Relaxed crystal structures

MnPtZn2 (Fm-3m), relaxed in PBE:
{"group": "Fm-3m", "cell": {"a": 6.116}, "sites": [["Mn", "4a", 0, 0, 0], ["Zn", "8c", 0.25, 0.25, 0.25], ["Pt", "4b", 0.5, 0.5, 0.5]]}

MnPtBe2 (Fm-3m), relaxed in PBE:
{"group": "Fm-3m", "cell": {"a": 5.593}, "sites": [["Mn", "4a", 0, 0, 0], ["Be", "8c", 0.25, 0.25, 0.25], ["Pt", "4b", 0.5, 0.5, 0.5]]}

CrMnPt6 (Fm-3m), relaxed in PBE:
{"group": "Fm-3m", "cell": {"a": 7.842}, "sites": [["Mn", "4a", 0, 0, 0], ["Cr", "4b", 0.5, 0.5, 0.5], ["Pt", "24d", 0, 0.25, 0.25]]}

CrPtSb (F-43m), relaxed in PBE:
{"group": "F-43m", "cell": {"a": 6.22}, "sites": [["Cr", "4a", 0, 0, 0], ["Pt", "4c", 0.25, 0.25, 0.25], ["Sb", "4b", 0.5, 0.5, 0.5]]}

Mn4Ni3Sb4 (P-43m), relaxed in PBE:
{"group": "P-43m", "cell": {"a": 5.851}, "sites": [["Mn", "4e", 0.2448, 0.2448, 0.2448], ["Sb", "4e", 0.7555, 0.7555, 0.7555], ["Ni", "3c", 0, 0.5, 0.5]]}
